Relaxed structures from a DFT study of these cases:
- bulk polar (Pca21) Hf0.5Zr0.5O2; ordered alloy, stress-free
- bulk hcp Ru; stress-free
- a shorted capacitor of polar (Pca21) Hf0.5Zr0.5O2 (111) between Ru(0001) electrodes; 6 cation planes thick, ordered alloy, hcp Ru strained to fit the film, abrupt single-domain model

They can include metastable forms, forms that only their symmetry keeps from distorting, and reference structures, such as a clean host or a free molecule. Many lattices were held, and may come from another functional. Learned potentials proposed many of the starting structures, and made any amorphous part.

A periodic stack of film and electrode (12 Hf, 49 O, 42 Ru and 12 Zr atoms), relaxed in r2SCAN+rVV10 with its third lattice vector free:
115
Lattice="-3.4862 6.227 0 -7.2698 0 0 1.5969 1.4043 31.0932" pbc="T T T"
Hf -8.937 3.232 0.168
O -3.508 2.008 0.5
O -9.022 5.399 0.928
O -6.922 2.947 0.974
O -0.632 0.41 1.716
O -4.579 3.778 1.932
O -6.798 6.238 2.076
O -1.85 3.217 2.268
O -5.461 1.183 2.783
Hf -3.544 2.056 2.75
Zr -7.271 2.108 2.894
Zr -8.658 5.292 2.994
Hf -5.155 5.361 3.085
O -6.927 4.126 3.509
O -1.749 1.226 3.815
O -3.209 5.125 3.885
O -4.091 2.551 4.637
O -8.061 5.861 4.964
O -6.819 2.134 5.073
O -5.339 5.343 5.217
O -1.681 3.314 5.685
Hf -7.004 4.158 5.733
Zr -3.491 4.232 5.836
Zr -1.397 1.182 5.924
Hf -5.151 1.266 6.027
O -3.148 6.246 6.454
O -3.207 1.035 6.838
O -5.215 3.348 6.76
O -7.568 4.653 7.615
O -0.796 1.759 7.903
O -3.027 4.252 8.014
O -5.34 1.235 8.158
O -5.167 5.437 8.612
Hf -3.224 6.28 8.678
Zr -6.978 6.35 8.79
Zr -4.882 3.309 8.869
Hf -1.364 3.387 8.977
O -3.152 2.138 9.403
O -8.709 5.473 9.724
O -6.687 3.144 9.796
O -0.316 0.553 10.564
O -4.278 3.895 10.817
O -6.505 6.355 10.957
O -1.542 3.35 11.11
O -5.167 1.315 11.598
Hf -3.222 2.175 11.6
Zr -6.988 2.231 11.729
Zr -8.353 5.418 11.838
Hf -4.835 5.489 11.953
O -6.601 4.246 12.386
O -1.464 1.368 12.691
O -2.893 5.261 12.723
O -3.851 2.787 13.413
O -7.65 6.027 13.769
O -6.568 2.275 13.887
O -5.031 5.501 14.117
O -1.346 3.527 14.561
Hf -6.699 4.285 14.574
Zr -3.232 4.306 14.731
Zr -1.077 1.326 14.778
Hf -4.857 1.402 14.78
O -2.77 6.347 15.055
O -2.943 1.572 15.575
O -5.018 3.421 15.571
Ru -9.584 6.565 17.014
Ru -3.141 1.414 17.645
Ru -5.29 3.238 17.644
Ru -0.621 2.303 17.694
Ru -2.625 4.06 17.737
Ru -7.332 4.942 17.652
Ru -4.756 5.781 17.702
O -9.341 6.743 18.904
Ru -6.825 3.467 19.735
Ru -4.235 4.355 19.746
Ru -6.272 6.109 19.739
Ru -4.695 1.786 19.806
Ru -2.169 2.561 19.785
Ru -1.578 5.118 19.873
Ru -3.768 7.026 19.853
Ru -3.24 1.383 21.914
Ru -0.633 2.295 21.921
Ru -5.276 3.179 21.902
Ru -2.686 4.041 21.919
Ru -7.3 4.934 21.905
Ru -4.732 5.826 21.906
Ru -9.345 6.74 21.903
Ru -4.811 1.665 24.037
Ru -2.173 2.562 24.027
Ru -6.85 3.452 24.044
Ru -4.231 4.336 24.031
Ru -1.604 5.237 24.041
Ru -6.266 6.105 24.05
Ru -3.631 7.013 24.048
Ru -3.235 1.392 26.12
Ru -5.298 3.165 26.124
Ru -2.672 4.054 26.118
Ru -4.68 5.823 26.145
Ru -0.641 2.259 26.177
Ru -7.347 4.925 26.171
Ru -2.087 6.725 26.196
Ru -2.178 2.538 28.149
Ru -4.198 4.339 28.117
Ru -6.23 6.091 28.125
Ru -4.709 1.761 28.161
Ru -6.835 3.393 28.187
Ru -1.653 5.226 28.235
Ru -3.706 6.978 28.264
O -6.196 5.849 30.09
O 0.528 3.029 30.235
O -4.039 2.479 30.273
O -1.679 5.593 30.34
O -3.852 6.747 30.636
Zr -3.586 4.593 30.998
Zr -5.733 7.617 31.025
Hf -1.924 7.597 30.958
